Relaxed structures from a DFT study of interstitial O near the interface of amorphous Al2O3 on amorphous InGaZnO4

They can include metastable forms and reference structures, such as a clean host or a free molecule. Learned potentials proposed many of the starting structures, and made any amorphous part.

A periodic cell (Al52Ga20In20O159Zn20, charge +2), relaxed in r2SCAN:
271
Lattice="11 0 0 0 11 0 0 0 25.6374" pbc="T T T"
O 7.589 9.481 0.245
Ga 8.304 3.753 0.306
O 0.299 9.922 0.262
In 2.596 3.958 0.5
Zn 6.964 0.247 0.725
Zn 3.573 0.544 0.704
O 5.722 7.181 0.677
Ga 5.707 5.295 1.091
O 8.985 5.324 1.103
In 3.597 7.515 1.1
In 9.428 9.107 1.072
O 5.87 3.238 1.186
In 10.969 6.155 1.185
O 1.414 7.725 1.159
O 3.855 5.385 1.35
O 9.113 2.714 1.631
O 3.361 9.817 1.618
O 3.103 2.214 1.652
Zn 0.025 2.9 1.656
O 0.417 0.98 1.759
Zn 1.485 9.65 1.861
O 0.937 4.492 2.195
O 5.83 0.308 2.383
O 9.64 7.551 2.548
O 8.785 10.641 2.458
Ga 5.796 2.141 2.592
O 6.404 5.56 2.886
Zn 8.449 5.833 2.953
Ga 10.364 0.319 3.098
O 4.311 7.702 3.11
Ga 2.844 2.046 3.445
Zn 8.858 2.891 3.529
O 0.388 9.74 3.496
In 4.285 9.896 3.508
O 1.044 6.735 3.731
O 7.156 2.134 3.845
O 4.592 2.723 3.902
Zn 4.963 4.731 3.964
Ga 1.329 4.891 3.985
Ga 10.724 7.998 3.986
In 7.373 10.949 4.142
O 2.926 0.391 4.181
O 9.359 4.576 4.252
Zn 2.867 7.142 4.271
In 6.047 7.343 4.303
O 1.628 3.026 4.362
O 10.098 1.488 4.494
O 6.033 9.405 4.486
O 3.192 5.214 4.589
O 7.937 6.922 5.018
Zn 1.6 10.219 5.009
O 2.953 8.86 5.116
Ga 5.695 2.452 5.508
O 8.77 10.093 5.478
Zn 0.112 2.955 5.639
O 6.146 4.273 5.559
O 10.651 8.152 5.789
O 6.566 0.925 5.942
O 0.827 4.917 5.91
In 8.301 5.019 5.958
O 5.043 6.839 6.127
In 2.771 4.083 6.399
In 9.758 0.566 6.509
O 4.118 2.374 6.597
In 8.658 8.281 6.605
Zn 0.275 6.547 6.732
O 0.823 10.785 6.697
In 3.863 8.312 6.925
O 9.687 2.663 7.008
Zn 2.712 0.944 7.055
O 1.478 2.541 7.154
Zn 5.641 5.392 7.328
O 4.121 10.418 7.297
O 9.392 6.317 7.392
O 1.74 7.694 7.57
In 6.316 10.851 7.659
O 7.409 4.462 7.781
O 6.98 8.84 7.753
Ga 0.778 9.296 7.813
O 8.393 0.43 8.149
O 3.981 4.543 8.077
In 8.043 2.568 8.485
O 10.069 9.063 8.517
O 6.027 1.904 8.632
Ga 4.352 2.709 8.558
In 0.207 3.064 8.742
Zn 8.505 5.539 9.013
O 3.267 1.173 9.102
O 4.151 8.346 9.05
O 5.876 6.13 9.207
Ga 3.825 10.249 9.195
O 1.899 9.767 9.298
O 10.886 1.129 9.455
Zn 2.196 7.662 9.546
O 9.423 3.85 9.6
In 6.259 8.178 9.597
O 5.643 10.411 9.825
O 1.678 3.873 9.964
Ga 9.936 7.939 10.02
In 9.298 10.995 10.03
Zn 1.567 0.518 10.055
O 8.255 7.134 10.136
Ga 4.582 5.274 10.195
O 0.419 6.939 10.276
O 4.465 3.407 10.387
Zn 6.059 1.321 10.545
O 8.004 1.588 10.544
O 3.105 6.398 10.703
Ga 2.819 2.953 11.197
O 9.736 9.371 11.234
In 1.199 5.374 11.473
In 9.175 2.947 11.635
O 2.07 1.358 11.674
Zn 7.409 6.391 11.837
O 3.344 9.313 11.793
O 5.343 5.929 11.895
Ga 4.181 7.511 11.898
O 5.878 8.47 11.932
O 0.03 3.647 12.137
O 7.943 4.601 12.124
O 5.035 1.203 12.155
Zn 5.001 10.3 12.268
O 2.735 4.193 12.542
O 10.019 1.058 12.606
Ga 0.841 1.164 13.018
Ga 9.781 8.863 13.011
O 8.262 7.734 13.145
Ga 2.272 9.098 13.299
O 7.558 2.241 13.439
Zn 4.2 5.044 13.382
O 0.538 8.251 13.352
O 0.616 5.625 13.511
O 3.298 7.28 13.48
Ga 5.704 2.078 13.582
Ga 6.671 8.447 13.745
Al 7.508 4.124 13.761
O 5.695 3.895 13.894
Al 0.262 3.977 13.943
O 1.49 10.703 13.907
O 6.282 10.224 14.017
O 9.411 3.918 14.158
O 0.901 2.393 14.337
In 8.919 0.945 14.437
O 9.466 9.907 14.486
Al 0.641 6.951 14.578
O 7.452 5.525 14.931
O 3.104 9.205 15.059
O 9.132 3.026 15.245
O 5.747 7.598 15.192
O 5.252 1.467 15.3
Al 3.645 7.491 15.318
O 4.12 5.688 15.374
O 10.178 7.203 15.503
Al 6.109 10.944 15.633
O 1.955 6.76 15.693
Al 1.948 10.418 15.657
O 3.041 3.401 15.824
Al 5.839 5.654 15.79
O 0.603 4.246 15.925
Al 9.838 8.949 15.95
Al 8.619 6.448 15.992
Al 1.402 2.483 16.087
Al 2.425 5.049 16.082
O 7.763 0.369 16.155
O 2.289 0.984 16.307
O 8.205 8.241 16.311
Al 4.579 2.757 16.397
O 0.445 9.641 16.367
O 5.802 4.053 16.716
O 10.74 1.882 16.78
O 5.522 9.736 16.762
Al 9.878 3.485 16.861
Al 6.533 8.213 16.899
O 8.956 5.075 17.099
O 6.716 6.365 17.298
O 3.964 7.643 17.285
O 8.129 2.752 17.479
Al 7.316 4.279 17.619
O 2.734 10.124 17.664
Al 7.927 1.07 17.801
O 2.475 5.214 17.848
O 4.348 1.908 17.909
Al 4.205 9.288 17.855
O 1.643 2.606 18.123
Al 0.979 9.569 18.089
Al 2.669 1.03 18.152
Al 2.752 6.864 18.354
O 6.501 0.456 18.646
O 10.389 3.537 18.623
O 1.393 7.932 18.573
O 10.23 9.079 18.636
Al 10.932 1.75 18.678
O 6.756 8.47 18.684
O 9.354 0.75 18.785
Al 1.208 4.286 18.754
O 0.933 0.189 18.864
O 0.158 5.735 19.007
Al 7.225 6.761 19.123
O 7.504 4.76 19.322
Al 9.476 5.039 19.309
O 8.972 6.818 19.322
Al 10.722 7.439 19.302
Al 5.16 1.488 19.468
O 4.571 9.319 19.64
Al 9.501 10.268 19.71
Al 6.405 9.925 19.806
O 3.397 0.866 19.875
O 3.478 6.712 19.959
O 5.965 6.373 20.33
O 1.936 4.221 20.413
O 0.486 1.901 20.483
O 6.019 2.791 20.454
O 8.009 10.125 20.539
Al 1 0.181 20.756
Al 6.173 4.615 20.799
Al 4.862 7.743 20.755
O 5.605 0.335 20.892
O 2.105 9.756 20.888
O 9.77 4.707 21.022
O 0.131 7.467 21.045
Al 3.8 10.471 20.963
Al 2.988 5.472 21.105
O 10.471 10.357 21.131
Al 1.337 2.969 21.532
O 6.215 8.751 21.473
O 4.416 4.57 21.668
Al 6.616 1.642 21.831
Al 1.701 8.188 21.82
Al 0.076 5.755 21.885
O 3.636 8.212 22.029
O 1.839 6.29 22.176
Al 7.602 9.59 22.172
O 8.277 2.326 22.273
O 7.198 4.853 22.316
Al 8.857 4.157 22.439
O 2.737 2.431 22.529
O 1.026 0.468 22.571
O 0.49 3.982 22.672
O 3.902 10.914 22.78
Al 4.177 3.357 22.941
Al 10.625 10.241 22.917
O 7.018 0.092 23.035
O 9.08 9.068 23.025
O 5.638 2.38 23.147
O 9.822 5.936 23.159
Al 2.505 0.833 23.338
O 0.788 8.857 23.307
O 5.037 6.429 23.634
Al 6.595 5.759 23.727
Al 4.172 7.909 23.662
Al 9.298 7.461 23.808
Al 5.379 10.827 23.775
Al 8.707 1.69 23.892
O 10.016 0.524 24.217
O 9.329 3.529 24.218
O 7.596 7.161 24.218
O 5.389 9.118 24.27
Al 0.113 3.945 24.359
O 4.091 3.481 24.704
O 2.852 8.051 24.789
O 2.173 0.532 24.998
Al 5.733 2.638 25.043
Al 1.07 8.4 25.045
O 6.718 4.606 25.106
O 7.527 1.95 25.215
O 1.016 5.162 25.234
Al 6.581 8.22 25.229
O 5.222 0.809 25.261
O 10.287 7.673 25.269
O 0.606 2.584 25.363
Al 0.466 0.752 25.524

A periodic cell (Al52Ga20In20O159Zn20, charge -1, net moment 1 μB), relaxed in r2SCAN:
271
Lattice="11 0 0 0 11 0 0 0 25.6374" pbc="T T T"
O 7.586 9.483 0.239
O 0.27 9.92 0.239
Ga 8.263 3.757 0.286
In 2.557 3.945 0.482
Zn 6.867 0.249 0.551
Zn 3.581 0.527 0.644
O 5.694 7.199 0.657
O 8.952 5.344 1.027
Ga 5.682 5.298 1.057
In 10.945 6.131 1.109
In 3.548 7.506 1.106
O 1.373 7.718 1.113
In 9.423 9.091 1.101
O 5.889 3.22 1.156
O 3.83 5.385 1.302
O 3.386 9.756 1.502
O 3.085 2.203 1.578
O 9.04 2.658 1.558
O 0.399 0.959 1.721
Zn 10.953 2.876 1.656
Zn 1.518 9.663 1.81
O 5.678 0.31 2.116
O 0.902 4.471 2.178
Ga 5.847 2.071 2.544
O 9.776 7.495 2.506
O 8.906 10.439 2.688
O 6.402 5.548 2.83
Zn 8.489 5.805 2.898
O 4.327 7.74 3.123
Ga 10.483 0.263 3.151
In 4.462 9.913 3.345
Ga 2.917 2.004 3.381
Zn 8.837 2.813 3.477
O 0.58 9.721 3.53
O 1.277 6.724 3.747
O 7.162 1.927 3.841
O 4.653 2.661 3.856
Ga 10.916 7.945 3.911
O 3.033 0.303 3.993
Zn 5.024 4.685 3.998
Ga 1.391 4.846 3.962
In 6.149 7.36 4.147
O 9.28 4.523 4.171
O 1.713 2.95 4.329
O 10.081 1.52 4.385
O 6.201 9.456 4.416
Zn 3.036 7.141 4.546
In 7.686 10.944 4.491
O 3.25 5.161 4.615
O 8.026 6.957 4.88
Zn 1.85 10.195 5.039
O 3.249 8.881 5.342
Ga 5.758 2.348 5.49
O 6.222 4.155 5.481
Zn 0.118 2.653 5.623
O 10.745 8.059 5.694
O 0.768 4.737 5.812
In 8.233 5.026 5.856
O 8.979 10.194 5.924
O 5.255 6.758 6.005
O 6.684 0.919 6.154
In 2.762 3.936 6.331
O 4.179 2.276 6.566
Zn 0.258 6.391 6.617
In 8.762 8.229 6.578
O 1.131 10.654 6.778
In 4.63 8.505 6.894
O 1.486 2.425 7.124
O 9.768 2.323 7.173
O 9.368 6.283 7.247
Zn 5.698 5.363 7.35
In 10.031 0.176 7.441
Zn 2.752 0.848 7.421
O 1.791 7.326 7.473
O 6.844 8.769 7.625
O 7.469 4.427 7.723
Ga 1.126 9.017 7.678
O 4.268 10.468 7.707
O 4.02 4.554 7.955
In 6.378 10.902 7.962
O 10.352 9.006 8.29
Ga 4.478 2.793 8.441
In 8.113 2.566 8.494
O 8.317 0.267 8.723
O 6.106 1.94 8.733
In 0.26 2.949 8.753
Zn 8.519 5.685 8.946
O 4.342 8.03 8.964
O 3.259 1.615 9.223
Zn 2.424 7.069 9.249
O 2.083 9.631 9.231
O 10.772 1 9.434
O 6.18 5.972 9.406
O 9.5 4.003 9.494
Ga 3.92 9.77 9.566
In 6.557 8.064 9.666
O 1.638 3.941 9.898
O 8.587 7.373 9.976
Ga 10.29 8.115 9.995
O 5.74 10.193 10.036
O 0.605 6.86 10.252
Zn 1.198 10.957 10.275
O 4.676 3.41 10.411
Ga 4.868 5.226 10.433
In 9.115 0.195 10.731
Zn 5.985 1.815 10.704
O 3.292 6.262 10.739
O 7.978 1.99 10.755
Ga 2.835 2.758 10.765
O 10.745 9.679 10.992
O 1.932 1.289 11.46
In 9.062 3.565 11.494
In 1.253 5.283 11.528
O 3.602 9.339 11.653
O 6.037 8.102 11.806
Ga 4.238 7.431 11.947
Zn 5.523 10.098 12.136
O 8.505 9.738 12.181
O 5.283 1.023 12.257
O 10.888 3.671 12.266
O 2.799 3.927 12.349
O 5.243 5.735 12.254
O 7.848 4.756 12.552
Zn 7.005 6.485 12.647
O 10.28 0.682 12.848
Ga 10.362 9.736 12.906
Ga 1.043 1.347 13.011
Ga 2.504 9.217 13.265
O 0.682 8.493 13.387
Zn 4.165 4.564 13.496
O 0.631 5.688 13.547
O 3.261 7.459 13.456
Ga 5.93 1.799 13.746
O 8.193 7.356 13.842
Ga 7.827 9.134 13.819
O 7.783 2.127 13.851
O 1.724 10.845 13.851
O 5.742 3.595 14.001
Al 7.588 3.96 14.136
Al 0.016 4.097 14.061
O 6.364 10.184 14.114
O 0.916 2.567 14.297
Al 0.651 7.121 14.54
O 9.424 9.873 14.678
O 9.371 3.939 14.775
In 9.29 1.085 14.866
O 3.204 9.294 15.1
O 7.218 5.374 15.19
O 3.986 5.622 15.224
Al 3.674 7.535 15.306
O 5.239 1.364 15.444
O 5.54 7.507 15.464
Al 8.568 6.57 15.599
O 10.243 7.28 15.578
Al 2.005 10.465 15.624
O 1.95 6.855 15.671
Al 6.15 10.881 15.743
O 2.99 3.415 15.808
Al 5.616 5.743 15.941
O 0.608 4.332 15.979
Al 2.368 5.109 16.035
Al 1.338 2.571 16.061
Al 9.833 8.922 16.229
O 7.791 0.338 16.262
O 2.153 1.039 16.3
O 8.125 8.229 16.344
O 0.492 9.707 16.297
O 10.467 1.975 16.426
Al 4.527 2.767 16.399
Al 9.735 3.719 16.616
O 5.586 4.122 16.847
Al 6.446 8.155 16.922
O 5.494 9.736 16.855
O 8.003 2.929 17.15
O 8.895 5.303 17.08
O 3.815 7.676 17.344
Al 7.228 4.511 17.506
O 6.516 6.348 17.495
O 2.703 10.219 17.683
Al 7.825 1.284 17.756
O 2.418 5.253 17.814
O 4.199 1.957 17.926
Al 4.128 9.302 17.85
O 1.461 2.635 18.035
Al 0.967 9.645 18.014
Al 2.566 1.1 18.128
O 10.257 3.594 18.444
Al 2.614 6.904 18.354
O 10.08 9.155 18.374
O 6.43 0.615 18.617
Al 10.819 1.867 18.624
Al 1.09 4.352 18.645
O 1.277 8.021 18.564
O 9.257 0.912 18.727
O 6.701 8.52 18.713
O 0.793 0.246 18.784
O 0.077 5.805 18.904
Al 9.389 5.112 19.18
Al 7.163 6.819 19.157
O 7.472 4.769 19.296
Al 10.626 7.491 19.259
Al 5.058 1.565 19.449
O 8.899 6.902 19.378
O 4.5 9.375 19.628
Al 9.428 10.365 19.569
Al 6.333 10.006 19.741
O 3.235 0.935 19.894
O 3.386 6.767 19.945
O 1.839 4.262 20.33
O 0.393 1.955 20.413
O 5.955 2.836 20.424
O 5.909 6.411 20.364
O 7.953 10.218 20.452
Al 0.948 0.231 20.666
Al 6.146 4.647 20.748
Al 4.803 7.788 20.729
O 5.508 0.391 20.839
O 2.03 9.775 20.819
O 9.746 4.737 20.909
Al 3.708 10.509 20.913
O 0.069 7.534 20.985
O 10.412 10.382 21.002
Al 2.909 5.493 21.056
O 6.161 8.815 21.438
Al 1.26 3.014 21.462
O 4.338 4.596 21.615
Al 6.57 1.69 21.783
Al 0.007 5.824 21.774
Al 1.638 8.197 21.756
O 3.578 8.245 22.009
O 1.768 6.296 22.14
Al 7.568 9.638 22.08
O 8.249 2.353 22.211
O 7.175 4.872 22.272
Al 8.86 4.212 22.36
O 0.966 0.502 22.479
O 2.658 2.482 22.492
O 0.382 3.976 22.617
O 3.821 10.938 22.718
Al 10.58 10.261 22.816
O 6.95 0.116 22.948
Al 4.115 3.398 22.897
O 9.034 9.098 22.939
O 5.595 2.449 23.081
O 9.752 5.971 23.062
Al 2.432 0.868 23.281
O 0.747 8.897 23.255
O 5.008 6.445 23.595
Al 4.123 7.91 23.634
Al 6.566 5.775 23.681
Al 9.255 7.493 23.744
Al 5.314 10.821 23.67
Al 8.699 1.742 23.834
O 9.982 0.536 24.147
O 9.287 3.554 24.177
O 7.558 7.186 24.177
O 5.348 9.133 24.239
Al 0.076 3.925 24.316
O 4.047 3.504 24.665
O 2.803 8.036 24.754
O 2.129 0.537 24.941
Al 5.699 2.666 24.977
Al 1.028 8.413 24.996
O 5.158 0.839 25.116
O 7.477 1.947 25.12
O 6.67 4.614 25.061
O 0.992 5.138 25.181
O 10.25 7.689 25.203
Al 6.549 8.237 25.202
O 0.547 2.574 25.337
Al 0.43 0.745 25.497

A periodic cell (Al52Ga20In20O159Zn20), relaxed in r2SCAN:
271
Lattice="11 0 0 0 11 0 0 0 25.6374" pbc="T T T"
O 7.585 9.479 0.244
O 0.264 9.916 0.241
Ga 8.26 3.751 0.274
Zn 6.867 0.246 0.546
In 2.559 3.947 0.485
Zn 3.563 0.533 0.63
O 5.695 7.202 0.675
O 8.956 5.337 1.018
Ga 5.681 5.296 1.058
In 10.947 6.128 1.105
In 3.545 7.506 1.107
O 1.371 7.718 1.123
In 9.42 9.086 1.104
O 5.885 3.218 1.161
O 3.83 5.385 1.315
O 3.385 9.765 1.497
O 3.077 2.2 1.583
O 9.039 2.67 1.565
O 0.39 0.952 1.721
Zn 10.957 2.871 1.653
Zn 1.516 9.665 1.809
O 5.715 0.305 2.136
O 0.898 4.469 2.185
Ga 5.86 2.071 2.549
O 9.773 7.489 2.511
O 8.902 10.431 2.702
O 6.404 5.547 2.837
Zn 8.492 5.802 2.881
O 4.319 7.754 3.132
Ga 10.479 0.258 3.155
In 4.475 9.925 3.323
Ga 2.923 2.002 3.385
Zn 8.843 2.811 3.484
O 0.579 9.717 3.537
O 1.273 6.721 3.771
O 7.165 1.935 3.86
O 4.659 2.66 3.859
Ga 10.916 7.944 3.913
O 3.05 0.3 4
Zn 5.022 4.681 3.996
Ga 1.388 4.843 3.967
In 6.152 7.363 4.133
O 9.283 4.53 4.162
O 1.722 2.948 4.343
O 10.088 1.522 4.387
O 6.177 9.455 4.456
In 7.678 10.938 4.492
O 3.25 5.158 4.614
Zn 3.04 7.136 4.556
O 8.026 6.97 4.892
Zn 1.855 10.202 5.034
O 3.207 8.857 5.387
Ga 5.762 2.339 5.493
O 6.221 4.154 5.493
Zn 0.127 2.637 5.629
O 10.743 8.058 5.706
O 0.768 4.733 5.825
In 8.229 5.03 5.838
O 8.989 10.191 5.92
O 5.254 6.763 5.989
O 6.689 0.911 6.164
In 2.767 3.932 6.33
O 4.185 2.275 6.571
Zn 0.247 6.388 6.616
In 8.751 8.234 6.589
O 1.136 10.661 6.775
In 4.664 8.527 6.87
O 1.491 2.418 7.128
O 9.774 2.326 7.175
O 9.368 6.275 7.243
Zn 5.689 5.375 7.329
In 10.036 0.174 7.447
Zn 2.761 0.851 7.432
O 1.755 7.302 7.5
O 6.847 8.764 7.639
O 7.469 4.437 7.713
Ga 1.135 9.02 7.664
O 4.27 10.466 7.719
O 4.024 4.566 7.944
In 6.379 10.91 7.981
O 10.361 9.005 8.28
Ga 4.488 2.809 8.444
In 8.122 2.563 8.495
O 8.323 0.263 8.73
O 6.116 1.948 8.733
In 0.263 2.955 8.758
Zn 8.492 5.689 8.937
O 4.303 7.999 8.927
O 3.266 1.637 9.221
Zn 2.455 7.05 9.243
O 2.08 9.631 9.22
O 10.777 1.004 9.43
O 6.214 5.991 9.406
O 9.493 4.02 9.484
Ga 3.913 9.742 9.571
In 6.593 8.077 9.694
O 1.643 3.956 9.884
O 8.628 7.367 9.96
Ga 10.328 8.119 9.984
O 5.74 10.148 10.018
O 0.659 6.859 10.237
Zn 1.206 10.959 10.273
O 4.7 3.427 10.397
Ga 4.912 5.235 10.453
In 9.132 0.209 10.743
Zn 6.003 1.866 10.717
O 7.99 2.005 10.747
O 3.33 6.28 10.733
Ga 2.84 2.776 10.775
O 10.762 9.673 10.986
O 1.937 1.291 11.448
In 9.066 3.585 11.489
In 1.274 5.268 11.544
O 3.607 9.335 11.639
O 6.058 8.121 11.826
Ga 4.265 7.44 11.965
Zn 5.536 10.104 12.127
O 5.296 1.021 12.239
O 8.513 9.731 12.165
O 10.889 3.662 12.263
O 2.791 3.926 12.328
O 5.247 5.747 12.26
O 7.841 4.755 12.552
Zn 6.989 6.479 12.707
O 10.277 0.68 12.821
Ga 10.371 9.736 12.902
Ga 1.041 1.356 12.995
Ga 2.499 9.217 13.257
O 0.682 8.486 13.378
Zn 4.146 4.541 13.498
O 0.615 5.685 13.544
O 3.26 7.462 13.453
Ga 5.932 1.787 13.744
O 7.783 2.119 13.845
O 8.208 7.366 13.845
Ga 7.831 9.145 13.806
O 1.711 10.843 13.837
O 5.738 3.585 13.993
Al 7.582 3.95 14.134
Al 0.008 4.09 14.063
O 6.368 10.191 14.109
O 0.876 2.543 14.306
Al 0.642 7.12 14.536
O 9.427 9.88 14.668
O 9.363 3.93 14.777
In 9.297 1.092 14.864
O 3.198 9.298 15.092
O 7.212 5.385 15.167
O 3.981 5.623 15.223
Al 3.669 7.54 15.306
O 5.237 1.359 15.44
O 5.537 7.508 15.457
Al 8.567 6.573 15.603
O 10.242 7.284 15.58
Al 1.998 10.469 15.612
O 1.945 6.855 15.663
Al 6.154 10.881 15.743
O 2.986 3.413 15.794
Al 5.613 5.742 15.935
O 0.604 4.331 15.972
Al 2.363 5.108 16.03
Al 1.329 2.568 16.06
Al 9.829 8.93 16.224
O 7.795 0.34 16.26
O 2.152 1.04 16.295
O 8.123 8.232 16.343
O 0.488 9.711 16.292
O 10.461 1.974 16.444
Al 4.524 2.764 16.39
Al 9.726 3.718 16.617
O 5.587 4.12 16.835
Al 6.444 8.156 16.921
O 5.493 9.734 16.851
O 8.887 5.305 17.072
O 8 2.931 17.155
O 3.811 7.68 17.336
Al 7.22 4.509 17.512
O 6.512 6.347 17.491
O 2.701 10.221 17.682
Al 7.822 1.283 17.756
O 2.407 5.256 17.809
Al 4.128 9.305 17.849
O 4.197 1.962 17.92
O 1.46 2.636 18.031
Al 0.967 9.647 18.007
Al 2.566 1.101 18.124
Al 2.612 6.906 18.349
O 10.255 3.6 18.445
O 10.074 9.153 18.369
O 6.425 0.615 18.615
Al 10.813 1.865 18.613
Al 1.09 4.347 18.646
O 1.271 8.019 18.557
O 9.252 0.913 18.731
O 6.698 8.518 18.713
O 0.79 0.246 18.78
O 0.073 5.804 18.918
Al 9.381 5.107 19.19
Al 7.156 6.818 19.156
Al 10.619 7.497 19.247
O 7.468 4.772 19.298
Al 5.055 1.569 19.444
O 8.896 6.901 19.38
O 4.498 9.377 19.627
Al 9.423 10.364 19.567
Al 6.331 10.008 19.74
O 3.235 0.939 19.89
O 3.382 6.769 19.941
O 1.836 4.263 20.329
O 0.389 1.955 20.409
O 5.947 2.841 20.424
O 5.903 6.411 20.365
O 7.95 10.217 20.454
Al 0.944 0.23 20.66
Al 4.799 7.792 20.728
O 5.505 0.394 20.838
Al 6.136 4.649 20.753
O 2.033 9.777 20.819
O 9.737 4.733 20.916
Al 3.71 10.518 20.909
O 0.072 7.525 20.979
O 10.414 10.367 20.996
Al 2.908 5.493 21.05
O 6.155 8.816 21.441
Al 1.259 3.01 21.459
O 4.332 4.6 21.623
Al 6.561 1.69 21.781
Al 0.002 5.806 21.786
Al 1.646 8.205 21.759
O 3.575 8.234 22.013
O 1.76 6.301 22.129
Al 7.564 9.637 22.081
O 8.24 2.352 22.208
O 7.165 4.872 22.276
Al 8.844 4.202 22.362
O 0.957 0.501 22.474
O 2.655 2.478 22.492
O 0.39 3.983 22.616
O 3.818 10.935 22.718
Al 10.575 10.257 22.812
Al 4.11 3.396 22.9
O 9.031 9.094 22.938
O 6.95 0.117 22.953
O 5.589 2.445 23.085
O 9.748 5.971 23.065
Al 2.426 0.864 23.276
O 0.744 8.893 23.253
O 5.002 6.443 23.618
Al 4.12 7.911 23.64
Al 6.561 5.774 23.686
Al 9.249 7.492 23.748
Al 5.312 10.821 23.673
Al 8.688 1.73 23.827
O 9.975 0.53 24.145
O 9.284 3.548 24.17
O 7.554 7.184 24.184
O 5.344 9.133 24.245
Al 0.074 3.92 24.314
O 4.043 3.501 24.67
O 2.797 8.033 24.757
O 2.117 0.533 24.935
Al 5.694 2.663 24.98
Al 1.024 8.412 24.998
O 5.156 0.836 25.125
O 7.477 1.948 25.124
O 6.667 4.613 25.065
O 0.993 5.131 25.182
O 10.249 7.684 25.206
Al 6.544 8.235 25.207
O 0.537 2.569 25.338
Al 0.418 0.74 25.492
